Relaxed structures: P4/mbm V3B2(100) on Cmcm ZrSi2(021)

5 cells of V3B2(100) on 3 of ZrSi2(021), with [01-2] along [1-12]; the film is strained by +5.0% and +1.6% in the plane and −1.0% along its normal. The learned potential PET-MAD placed the film on the substrate, for up to three pairs of terminations. DFT then relaxed up to 6 Å on each side of the interface, with the rest of the substrate held and the rest of the film rigid, and the same atoms of each slab alone.

The interface (40 B, 48 Si, 60 V and 24 Zr atoms), relaxed in r2SCAN+rVV10:
172
Lattice="-1.841 8.2624 0 -11.0461 0 0 0 0 38.4" pbc="T T F"
Si -9.202 4.925 7.453
Si -5.52 4.925 7.453
Si -1.838 4.925 7.453
Si -9.203 1.079 7.926
Si -5.52 1.079 7.926
Si -1.838 1.079 7.926
Zr -11.044 6.698 8.528
Zr -7.362 6.698 8.528
Zr -3.68 6.698 8.528
Zr -11.047 3.138 8.687
Zr -7.365 3.138 8.687
Zr -3.683 3.138 8.687
Si -11.043 0.389 9.393
Si -7.361 0.389 9.393
Si -3.679 0.389 9.393
Si -9.204 5.122 9.776
Si -5.522 5.122 9.776
Si -1.84 5.122 9.776
Si -9.206 2.916 10.703
Si -5.524 2.916 10.703
Si -1.842 2.916 10.703
Si -11.046 7.768 11.128
Si -7.364 7.768 11.128
Si -3.682 7.768 11.128
Zr -11.046 5.053 11.79
Zr -7.364 5.053 11.79
Zr -3.682 5.053 11.79
Zr -11.047 1.437 12.055
Zr -7.365 1.437 12.055
Zr -3.683 1.437 12.055
Si -9.205 6.973 12.726
Si -5.523 6.973 12.726
Si -1.841 6.973 12.726
Si -9.205 3.534 13.068
Si -5.523 3.534 13.068
Si -1.841 3.534 13.068
Si -9.205 1.34 14.026
Si -5.523 1.34 14.026
Si -1.841 1.34 14.026
Si -11.046 6.163 14.368
Si -7.364 6.163 14.368
Si -3.682 6.163 14.368
Zr -11.048 3.427 15.032
Zr -7.367 3.428 15.046
Zr -3.653 3.387 15.051
Zr -5.555 8.069 15.339
Zr -1.81 8.085 15.283
Zr -9.223 8.124 15.379
Si -5.488 5.324 15.98
Si -1.822 5.302 15.983
Si -9.236 5.388 15.983
Si -5.478 1.847 16.334
Si -1.724 1.869 16.426
Si -9.292 2 16.375
Si -3.64 7.837 17.16
Si -9.31 0.022 17.513
Si -7.407 4.686 17.501
Si -3.621 4.42 17.648
Si -11.049 4.48 17.686
Si -7.366 8.155 17.758
Zr -7.379 2.018 18.209
Zr -3.591 1.644 18.313
Zr -1.741 6.413 18.456
Zr -9.41 6.61 18.516
Zr -5.434 6.278 18.556
Zr -10.941 1.939 18.999
Si -9.088 4.104 19.14
Si -3.564 8.176 19.44
Si -5.132 3.38 19.619
Si -2.532 3.802 19.918
Si -8.578 0.366 20.028
Si -7.534 6.927 20.183
V -11.246 4.534 20.439
V -6.075 1.115 20.483
V -8.56 2.66 20.781
V -2.98 6.177 20.753
V -5.442 7.917 20.795
B -1.372 2.662 21.227
B -9.96 0.96 21.334
B -4.114 4.321 21.274
B -9.168 7.524 21.293
B -6.481 5.87 21.418
V -8.834 5.246 21.607
V -11.462 6.915 21.627
V -1.119 0.368 21.749
V -3.743 2.038 21.667
V -6.337 3.593 21.738
V -10.51 2.83 22.374
V -2.028 4.497 22.417
V -7.925 1.128 22.483
V -4.61 6.173 22.489
V -7.193 7.789 22.505
B -10.852 5.058 22.742
B -5.723 1.741 22.801
B -2.372 6.729 22.827
B -3.126 0.154 22.868
B -8.29 3.402 22.851
V -10.318 0.352 23.435
V -1.843 2.048 23.397
V -4.43 3.669 23.421
V -9.589 6.947 23.409
V -7.01 5.309 23.464
B -11.583 3.974 24.04
B -6.432 0.663 24.1
B -9.031 2.305 24.082
B -3.109 5.617 24.083
B -5.706 7.287 24.116
V -4.212 1.264 24.481
V -6.793 2.888 24.481
V -9.371 4.548 24.453
V -11.932 6.2 24.454
V -3.471 7.867 24.489
V -8.445 0.42 25.239
V -11.017 2.082 25.231
V -2.546 3.736 25.232
V -5.123 5.384 25.245
V -7.705 7.027 25.247
B -2.199 1.5 25.62
B -4.777 3.149 25.627
B -7.363 4.789 25.639
B -9.933 6.449 25.621
B -12.512 8.099 25.631
V -6.069 1.214 26.267
V -8.647 2.866 26.267
V -11.224 4.518 26.267
V -2.755 6.171 26.267
V -5.333 7.823 26.267
B -9.936 0.937 26.868
B -1.467 2.59 26.868
B -4.045 4.242 26.868
B -6.622 5.895 26.868
B -9.2 7.547 26.868
V -1.136 0.324 27.273
V -3.713 1.977 27.273
V -6.291 3.629 27.273
V -8.868 5.282 27.273
V -11.446 6.934 27.273
V -7.925 1.185 28.04
V -10.503 2.837 28.04
V -2.034 4.49 28.04
V -4.612 6.142 28.04
V -7.189 7.795 28.04
B -3.129 0.107 28.502
B -5.706 1.759 28.502
B -8.283 3.412 28.502
B -10.861 5.064 28.502
B -2.392 6.717 28.502
V -10.303 0.389 29.017
V -1.834 2.042 29.017
V -4.412 3.694 29.017
V -6.989 5.347 29.017
V -9.566 6.999 29.017
B -6.473 0.617 29.716
B -9.05 2.269 29.716
B -11.628 3.921 29.716
B -3.159 5.574 29.716
B -5.736 7.226 29.716
V -4.206 1.242 30.132
V -6.783 2.895 30.132
V -9.361 4.547 30.132
V -11.938 6.2 30.132
V -3.47 7.852 30.132
V -8.538 0.296 30.775
V -11.115 1.949 30.775
V -2.647 3.601 30.775
V -5.224 5.254 30.775
V -7.802 6.906 30.775
B -2.189 1.516 31.006
B -4.766 3.168 31.006
B -7.344 4.821 31.006
B -9.921 6.473 31.006
B -12.498 8.126 31.006

The strained slab of P4/mbm V3B2(100) alone (40 B and 60 V atoms), relaxed in r2SCAN+rVV10:
100
Lattice="-1.841 8.2624 0 -11.0461 0 0 0 0 24" pbc="T T F"
V -6.124 1.104 6.855
V -8.701 2.756 6.855
V -11.279 4.409 6.855
V -2.81 6.061 6.855
V -5.387 7.714 6.855
B -9.9 0.985 7.502
B -1.431 2.637 7.502
B -4.009 4.29 7.502
B -6.586 5.942 7.502
B -9.164 7.595 7.502
V -1.107 0.391 7.819
V -3.684 2.043 7.819
V -6.262 3.696 7.819
V -8.839 5.348 7.819
V -11.417 7.001 7.819
V -7.9 1.226 8.542
V -10.477 2.878 8.542
V -2.009 4.531 8.542
V -4.586 6.183 8.542
V -7.163 7.836 8.542
B -3.112 0.142 8.934
B -5.689 1.795 8.934
B -8.267 3.447 8.934
B -10.844 5.1 8.934
B -2.375 6.752 8.934
V -10.317 0.377 9.566
V -1.848 2.029 9.566
V -4.425 3.682 9.566
V -7.003 5.334 9.566
V -9.58 6.987 9.566
B -6.423 0.687 10.219
B -9.001 2.34 10.219
B -11.578 3.992 10.219
B -3.11 5.644 10.219
B -5.687 7.297 10.219
V -4.201 1.267 10.607
V -6.778 2.919 10.607
V -9.356 4.572 10.607
V -11.933 6.224 10.607
V -3.465 7.877 10.607
V -8.427 0.452 11.368
V -11.004 2.105 11.368
V -2.535 3.757 11.368
V -5.113 5.41 11.368
V -7.69 7.062 11.368
B -2.193 1.512 11.764
B -4.77 3.164 11.764
B -7.348 4.817 11.764
B -9.925 6.469 11.764
B -12.502 8.122 11.764
V -6.059 1.238 12.402
V -8.636 2.89 12.402
V -11.213 4.543 12.402
V -2.745 6.195 12.402
V -5.322 7.848 12.402
B -9.925 0.962 13.002
B -1.457 2.614 13.002
B -4.034 4.267 13.002
B -6.612 5.919 13.002
B -9.189 7.572 13.002
V -1.125 0.348 13.408
V -3.703 2.001 13.408
V -6.28 3.653 13.408
V -8.857 5.306 13.408
V -11.435 6.958 13.408
V -7.915 1.209 14.175
V -10.492 2.862 14.175
V -2.023 4.514 14.175
V -4.601 6.167 14.175
V -7.178 7.819 14.175
B -3.118 0.131 14.636
B -5.695 1.784 14.636
B -8.273 3.436 14.636
B -10.85 5.088 14.636
B -2.382 6.741 14.636
V -10.292 0.414 15.152
V -1.823 2.066 15.152
V -4.401 3.719 15.152
V -6.978 5.371 15.152
V -9.556 7.024 15.152
B -6.462 0.641 15.85
B -9.04 2.293 15.85
B -11.617 3.946 15.85
B -3.148 5.598 15.85
B -5.726 7.251 15.85
V -4.195 1.267 16.266
V -6.773 2.919 16.266
V -9.35 4.572 16.266
V -11.928 6.224 16.266
V -3.459 7.876 16.266
V -8.527 0.321 16.91
V -11.105 1.973 16.91
V -2.636 3.626 16.91
V -5.213 5.278 16.91
V -7.791 6.931 16.91
B -2.178 1.54 17.141
B -4.755 3.193 17.141
B -7.333 4.845 17.141
B -9.91 6.497 17.141
B -12.488 8.15 17.141

The interface (40 B, 48 Si, 60 V and 24 Zr atoms), relaxed in r2SCAN+rVV10:
172
Lattice="-1.841 8.2624 0 -11.0461 0 0 0 0 38.4" pbc="T T F"
Si -9.202 4.925 7.428
Si -5.52 4.925 7.428
Si -1.838 4.925 7.428
Si -9.203 1.079 7.901
Si -5.52 1.079 7.901
Si -1.838 1.079 7.901
Zr -11.044 6.698 8.503
Zr -7.362 6.698 8.503
Zr -3.68 6.698 8.503
Zr -11.047 3.138 8.662
Zr -7.365 3.138 8.662
Zr -3.683 3.138 8.662
Si -11.043 0.389 9.368
Si -7.361 0.389 9.368
Si -3.679 0.389 9.368
Si -9.204 5.122 9.751
Si -5.522 5.122 9.751
Si -1.84 5.122 9.751
Si -9.206 2.916 10.678
Si -5.524 2.916 10.678
Si -1.842 2.916 10.678
Si -11.046 7.768 11.103
Si -7.364 7.768 11.103
Si -3.682 7.768 11.103
Zr -11.046 5.053 11.765
Zr -7.364 5.053 11.765
Zr -3.682 5.053 11.765
Zr -11.047 1.437 12.03
Zr -7.365 1.437 12.03
Zr -3.683 1.437 12.03
Si -9.205 6.973 12.701
Si -5.523 6.973 12.701
Si -1.841 6.973 12.701
Si -9.205 3.534 13.043
Si -5.523 3.534 13.043
Si -1.841 3.534 13.043
Si -9.205 1.34 14.001
Si -5.523 1.34 14.001
Si -1.841 1.34 14.001
Si -11.046 6.163 14.343
Si -7.364 6.163 14.343
Si -3.682 6.163 14.343
Zr -11.026 3.423 15.041
Zr -7.356 3.372 14.998
Zr -3.666 3.444 15.07
Zr -9.262 8.044 15.311
Zr -5.499 8.091 15.305
Zr -1.863 8.097 15.286
Si -9.129 5.276 15.943
Si -5.533 5.332 15.912
Si -1.793 5.38 15.977
Si -9.22 1.728 16.403
Si -5.545 1.913 16.354
Si -1.817 1.941 16.352
Si -11.269 7.13 17.166
Si -7.396 7.923 17.163
Si -7.28 4.475 17.529
Si -11.011 4.612 17.528
Si -3.649 8.202 17.486
Si -3.686 4.621 17.741
Zr -3.697 1.915 18.34
Zr -7.402 1.699 18.441
Zr -11.055 1.947 18.431
Zr -5.506 6.499 18.393
Zr -9.071 6.267 18.553
Si -1.793 4.128 19.104
Si -5.734 3.708 19.224
Si -11.06 7.953 19.316
Si -5.448 0.024 19.449
Zr -2.467 6.843 19.515
Si -8.585 3.501 20.189
Si -3.173 0.161 20.346
V -4.011 4.482 20.715
V -9.869 1.269 20.914
V -1.512 2.653 20.924
V -6.701 6.177 20.887
V -9.15 7.924 20.933
B -1.765 4.947 21.064
B -4.416 6.629 21.078
B -7.717 1.783 21.212
B -10.405 3.387 21.172
B -5.161 0.102 21.429
V -11.51 6.957 21.638
V -1.192 0.364 21.739
V -3.887 2.045 21.72
V -6.461 3.68 21.692
V -9.028 5.369 21.693
B -5.131 5.58 22.348
B -2.562 3.941 22.351
B -8.461 0.689 22.453
B -11.023 2.304 22.452
B -7.745 7.241 22.498
V -2.844 6.217 22.699
V -6.212 1.31 22.85
V -8.779 2.952 22.808
V -11.359 4.569 22.76
V -5.442 7.844 22.824
V -4.543 3.73 23.531
V -10.433 0.431 23.571
V -1.973 2.073 23.573
V -7.115 5.39 23.569
V -9.718 7.046 23.573
B -4.184 1.512 23.946
B -6.775 3.183 23.939
B -9.351 4.826 23.931
B -11.926 6.466 23.899
B -3.443 8.102 23.936
V -2.179 4.527 24.55
V -8.079 1.227 24.596
V -10.653 2.876 24.591
V -4.737 6.162 24.562
V -7.328 7.829 24.61
B -0.882 0.937 25.196
B -3.461 2.603 25.19
B -6.034 4.255 25.19
B -8.623 5.903 25.194
B -11.202 7.548 25.187
V -3.114 0.351 25.585
V -5.693 2.014 25.588
V -8.274 3.671 25.583
V -10.859 5.314 25.581
V -2.382 6.957 25.572
V -9.93 1.179 26.375
V -1.461 2.832 26.375
V -4.038 4.484 26.375
V -6.616 6.137 26.375
V -9.193 7.789 26.375
B -5.122 0.116 26.763
B -7.7 1.768 26.763
B -10.277 3.421 26.763
B -1.809 5.073 26.763
B -4.386 6.726 26.763
V -1.254 0.394 27.368
V -3.832 2.047 27.368
V -6.409 3.699 27.368
V -8.986 5.352 27.368
V -11.564 7.004 27.368
B -8.427 0.677 28.033
B -11.005 2.329 28.033
B -2.536 3.982 28.033
B -5.113 5.634 28.033
B -7.691 7.287 28.033
V -6.212 1.239 28.411
V -8.789 2.892 28.411
V -11.366 4.544 28.411
V -2.898 6.197 28.411
V -5.475 7.849 28.411
V -10.427 0.447 29.168
V -1.959 2.1 29.168
V -4.536 3.752 29.168
V -7.114 5.405 29.168
V -9.691 7.057 29.168
B -4.239 1.433 29.518
B -6.817 3.086 29.518
B -9.394 4.738 29.518
B -11.971 6.391 29.518
B -3.503 8.043 29.518
V -8.062 1.199 30.298
V -10.64 2.852 30.298
V -2.171 4.504 30.298
V -4.748 6.157 30.298
V -7.326 7.809 30.298
B -0.958 0.852 30.664
B -3.535 2.505 30.664
B -6.112 4.157 30.664
B -8.69 5.81 30.664
B -11.267 7.462 30.664
V -3.04 0.461 31.037
V -5.617 2.113 31.037
V -8.195 3.766 31.037
V -10.772 5.418 31.037
V -2.303 7.071 31.037

The strained slab of P4/mbm V3B2(100) alone (40 B and 60 V atoms), relaxed in r2SCAN+rVV10:
100
Lattice="-1.841 8.2624 0 -11.0461 0 0 0 0 24" pbc="T T F"
V -9.87 1.228 6.93
V -1.402 2.881 6.93
V -3.979 4.533 6.93
V -6.557 6.186 6.93
V -9.134 7.838 6.93
B -7.773 1.633 7.294
B -10.351 3.285 7.294
B -1.882 4.938 7.295
B -4.459 6.59 7.294
B -7.037 8.243 7.295
V -1.245 0.363 7.682
V -3.822 2.016 7.682
V -6.4 3.668 7.682
V -8.977 5.321 7.682
V -11.555 6.973 7.682
B -8.475 0.576 8.475
B -11.053 2.228 8.475
B -2.584 3.881 8.475
B -5.161 5.533 8.475
B -7.739 7.186 8.475
V -6.177 1.264 8.795
V -8.755 2.916 8.795
V -11.332 4.569 8.795
V -2.864 6.221 8.795
V -5.441 7.874 8.795
V -10.435 0.397 9.578
V -1.966 2.049 9.578
V -4.544 3.701 9.578
V -7.121 5.354 9.578
V -9.698 7.006 9.578
B -4.174 1.498 9.945
B -6.752 3.15 9.945
B -9.329 4.803 9.945
B -11.906 6.455 9.945
B -3.438 8.108 9.945
V -8.05 1.208 10.6
V -10.627 2.861 10.6
V -2.159 4.513 10.6
V -4.736 6.166 10.6
V -7.314 7.818 10.6
B -0.876 0.925 11.213
B -3.454 2.577 11.213
B -6.031 4.229 11.213
B -8.608 5.882 11.213
B -11.186 7.535 11.213
V -3.111 0.336 11.6
V -5.688 1.988 11.6
V -8.266 3.641 11.6
V -10.843 5.293 11.6
V -2.374 6.946 11.6
V -9.919 1.164 12.394
V -1.45 2.816 12.394
V -4.027 4.469 12.394
V -6.605 6.121 12.394
V -9.182 7.774 12.394
B -5.111 0.1 12.782
B -7.689 1.753 12.782
B -10.266 3.405 12.782
B -1.798 5.058 12.782
B -4.375 6.71 12.782
V -1.243 0.379 13.387
V -3.821 2.031 13.387
V -6.398 3.683 13.387
V -8.976 5.336 13.387
V -11.553 6.988 13.387
B -8.416 0.661 14.052
B -10.994 2.313 14.052
B -2.525 3.966 14.052
B -5.103 5.618 14.052
B -7.68 7.271 14.052
V -6.201 1.224 14.43
V -8.778 2.876 14.43
V -11.355 4.529 14.43
V -2.887 6.181 14.43
V -5.464 7.833 14.43
V -10.416 0.431 15.187
V -1.948 2.084 15.187
V -4.525 3.736 15.187
V -7.103 5.389 15.187
V -9.68 7.041 15.187
B -4.228 1.418 15.537
B -6.806 3.07 15.537
B -9.383 4.723 15.537
B -11.96 6.375 15.537
B -3.492 8.027 15.537
V -8.051 1.184 16.317
V -10.629 2.836 16.317
V -2.16 4.489 16.317
V -4.738 6.141 16.317
V -7.315 7.793 16.317
B -0.947 0.837 16.683
B -3.524 2.489 16.683
B -6.101 4.141 16.683
B -8.679 5.794 16.683
B -11.256 7.446 16.683
V -3.029 0.445 17.056
V -5.606 2.098 17.056
V -8.184 3.75 17.056
V -10.761 5.403 17.056
V -2.292 7.055 17.056

The interface (40 B, 48 Si, 60 V and 24 Zr atoms), relaxed in r2SCAN+rVV10:
172
Lattice="-1.841 8.2624 0 -11.0461 0 0 0 0 38.4" pbc="T T F"
Si -9.202 4.925 7.4
Si -5.52 4.925 7.4
Si -1.838 4.925 7.4
Si -9.203 1.079 7.873
Si -5.52 1.079 7.873
Si -1.838 1.079 7.873
Zr -11.044 6.698 8.475
Zr -7.362 6.698 8.475
Zr -3.68 6.698 8.475
Zr -11.047 3.138 8.634
Zr -7.365 3.138 8.634
Zr -3.683 3.138 8.634
Si -11.043 0.389 9.34
Si -7.361 0.389 9.34
Si -3.679 0.389 9.34
Si -9.204 5.122 9.723
Si -5.522 5.122 9.723
Si -1.84 5.122 9.723
Si -9.206 2.916 10.649
Si -5.524 2.916 10.649
Si -1.842 2.916 10.649
Si -11.046 7.768 11.075
Si -7.364 7.768 11.075
Si -3.682 7.768 11.075
Zr -11.046 5.053 11.737
Zr -7.364 5.053 11.737
Zr -3.682 5.053 11.737
Zr -11.047 1.437 12.002
Zr -7.365 1.437 12.002
Zr -3.683 1.437 12.002
Si -9.205 6.973 12.672
Si -5.523 6.973 12.672
Si -1.841 6.973 12.672
Si -9.205 3.534 13.015
Si -5.523 3.534 13.015
Si -1.841 3.534 13.015
Si -9.205 1.34 13.973
Si -5.523 1.34 13.973
Si -1.841 1.34 13.973
Si -11.046 6.163 14.315
Si -7.364 6.163 14.315
Si -3.682 6.163 14.315
Zr -11.043 3.401 14.99
Zr -7.366 3.436 15.003
Zr -3.658 3.386 15.002
Zr -1.813 8.086 15.249
Zr -9.229 8.104 15.324
Zr -5.575 8.068 15.255
Si -1.823 5.311 15.884
Si -9.258 5.385 15.945
Si -5.474 5.316 15.989
Si -5.503 1.863 16.281
Si -9.23 1.966 16.34
Si -1.765 1.821 16.386
Si -3.717 7.678 17.033
Si -7.389 7.981 17.418
Si -9.296 0.011 17.53
Si -7.409 4.684 17.454
Si -3.599 4.385 17.575
Si -11.058 4.497 17.598
Zr -3.7 1.516 18.244
Zr -7.285 2.039 18.239
Zr -1.785 6.369 18.375
Zr -9.416 6.608 18.545
Zr -10.988 1.869 18.749
Zr -5.505 6.17 18.757
Si -9.17 4.007 18.96
Si -5.054 3.482 19.316
Si -3.676 8.04 19.255
Si -2.487 4.173 20.009
Si -7.41 7.737 20.015
Si -8.6 0.719 20.07
B -11.47 7.098 20.526
B -3.765 2.354 20.598
B -6.529 3.931 20.59
B -9.002 5.29 20.595
B -1.114 0.68 20.792
V -11.194 4.894 20.833
V -6.005 1.723 20.932
V -3.433 0.113 21.033
V -8.636 3.117 21.036
V -2.715 6.623 21.007
V -1.754 2.52 21.713
V -4.4 4.222 21.686
V -6.954 5.791 21.688
V -9.49 7.33 21.655
V -10.265 0.803 21.789
B -8.002 1.332 22.123
B -10.607 3.048 22.12
B -2.122 4.746 22.107
B -4.729 6.41 22.09
B -7.29 8.036 22.115
V -4.179 1.735 22.7
V -6.753 3.324 22.709
V -9.333 4.935 22.689
V -11.872 6.607 22.676
V -1.607 0.032 22.767
B -8.749 0.255 23.327
B -11.349 1.966 23.338
B -2.883 3.632 23.305
B -5.47 5.293 23.314
B -8.024 6.899 23.315
V -6.533 0.877 23.737
V -11.689 4.197 23.731
V -3.226 5.865 23.739
V -5.807 7.513 23.739
V -9.115 2.513 23.759
V -10.76 0.068 24.51
V -2.296 1.746 24.503
V -4.877 3.4 24.494
V -7.45 5.027 24.5
V -10.02 6.663 24.493
B -4.533 1.141 24.897
B -7.105 2.779 24.901
B -9.682 4.429 24.899
B -12.262 6.089 24.891
B -3.8 7.742 24.919
V -8.401 0.833 25.52
V -10.982 2.497 25.524
V -2.517 4.159 25.513
V -5.097 5.803 25.518
V -7.67 7.451 25.516
B -1.225 0.572 26.148
B -3.803 2.224 26.148
B -6.38 3.877 26.148
B -8.958 5.529 26.148
B -11.535 7.182 26.148
V -6.037 1.629 26.536
V -8.614 3.281 26.536
V -11.191 4.934 26.536
V -2.723 6.586 26.536
V -5.3 8.239 26.536
V -10.269 0.808 27.315
V -1.8 2.461 27.315
V -4.378 4.113 27.315
V -6.955 5.766 27.315
V -9.532 7.418 27.315
B -8.045 1.39 27.704
B -10.623 3.043 27.704
B -2.154 4.695 27.704
B -4.731 6.348 27.704
B -7.309 8 27.704
V -1.584 0.038 28.338
V -4.161 1.69 28.338
V -6.739 3.343 28.338
V -9.316 4.995 28.338
V -11.894 6.648 28.338
B -8.79 0.269 29.006
B -11.368 1.922 29.006
B -2.899 3.574 29.006
B -5.476 5.227 29.006
B -8.054 6.879 29.006
V -6.574 0.85 29.368
V -9.151 2.502 29.368
V -11.729 4.155 29.368
V -3.26 5.807 29.368
V -5.838 7.46 29.368
V -10.798 0.02 30.082
V -2.329 1.673 30.082
V -4.907 3.325 30.082
V -7.484 4.978 30.082
V -10.062 6.63 30.082
B -4.548 1.115 30.398
B -7.125 2.767 30.398
B -9.702 4.42 30.398
B -12.28 6.072 30.398
B -3.811 7.725 30.398
V -8.291 1.046 31.058
V -10.869 2.698 31.058
V -2.4 4.351 31.058
V -4.978 6.003 31.058
V -7.555 7.656 31.058

The strained slab of P4/mbm V3B2(100) alone (40 B and 60 V atoms), relaxed in r2SCAN+rVV10:
100
Lattice="-1.841 8.2624 0 -11.0461 0 0 0 0 24" pbc="T T F"
B -1.227 0.55 6.822
B -3.804 2.202 6.822
B -6.382 3.855 6.822
B -8.959 5.507 6.822
B -11.537 7.16 6.822
V -3.348 0.11 7.098
V -5.926 1.763 7.098
V -8.503 3.415 7.098
V -11.08 5.068 7.098
V -2.612 6.72 7.098
V -10.272 0.803 7.731
V -1.804 2.455 7.731
V -4.381 4.108 7.731
V -6.958 5.76 7.731
V -9.536 7.413 7.731
B -8.012 1.42 8.142
B -10.589 3.073 8.142
B -2.12 4.725 8.142
B -4.698 6.378 8.142
B -7.275 8.03 8.142
V -4.177 1.649 8.833
V -6.754 3.302 8.833
V -9.332 4.955 8.833
V -11.909 6.607 8.833
V -3.44 8.259 8.833
B -8.764 0.295 9.357
B -11.341 1.947 9.357
B -2.873 3.6 9.357
B -5.45 5.252 9.357
B -8.028 6.905 9.357
V -6.549 0.861 9.823
V -9.127 2.513 9.823
V -11.704 4.165 9.823
V -3.235 5.818 9.823
V -5.813 7.47 9.823
V -10.757 0.071 10.579
V -2.288 1.723 10.579
V -4.865 3.376 10.579
V -7.443 5.028 10.579
V -10.02 6.681 10.579
B -4.539 1.109 11.001
B -7.117 2.761 11.001
B -9.694 4.414 11.001
B -12.271 6.066 11.001
B -3.803 7.719 11.001
V -8.412 0.824 11.598
V -10.99 2.476 11.598
V -2.521 4.129 11.598
V -5.098 5.781 11.598
V -7.676 7.434 11.598
B -1.226 0.558 12.232
B -3.804 2.21 12.232
B -6.381 3.863 12.232
B -8.959 5.515 12.232
B -11.536 7.168 12.232
V -6.038 1.615 12.62
V -8.615 3.267 12.62
V -11.193 4.92 12.62
V -2.724 6.572 12.62
V -5.301 8.225 12.62
V -10.27 0.794 13.399
V -1.801 2.447 13.399
V -4.379 4.099 13.399
V -6.956 5.752 13.399
V -9.534 7.404 13.399
B -8.046 1.376 13.789
B -10.624 3.029 13.789
B -2.155 4.681 13.789
B -4.732 6.333 13.789
B -7.31 7.986 13.789
V -1.585 0.024 14.422
V -4.162 1.677 14.422
V -6.74 3.329 14.422
V -9.317 4.981 14.422
V -11.895 6.634 14.422
B -8.791 0.255 15.09
B -11.369 1.908 15.09
B -2.9 3.56 15.09
B -5.478 5.213 15.09
B -8.055 6.865 15.09
V -6.575 0.836 15.452
V -9.152 2.488 15.452
V -11.73 4.141 15.452
V -3.261 5.793 15.452
V -5.839 7.446 15.452
V -10.799 0.006 16.166
V -2.33 1.659 16.166
V -4.908 3.311 16.166
V -7.485 4.964 16.166
V -10.063 6.616 16.166
B -4.549 1.101 16.483
B -7.126 2.753 16.483
B -9.704 4.406 16.483
B -12.281 6.058 16.483
B -3.812 7.711 16.483
V -8.292 1.032 17.143
V -10.87 2.684 17.143
V -2.401 4.337 17.143
V -4.979 5.989 17.143
V -7.556 7.642 17.143
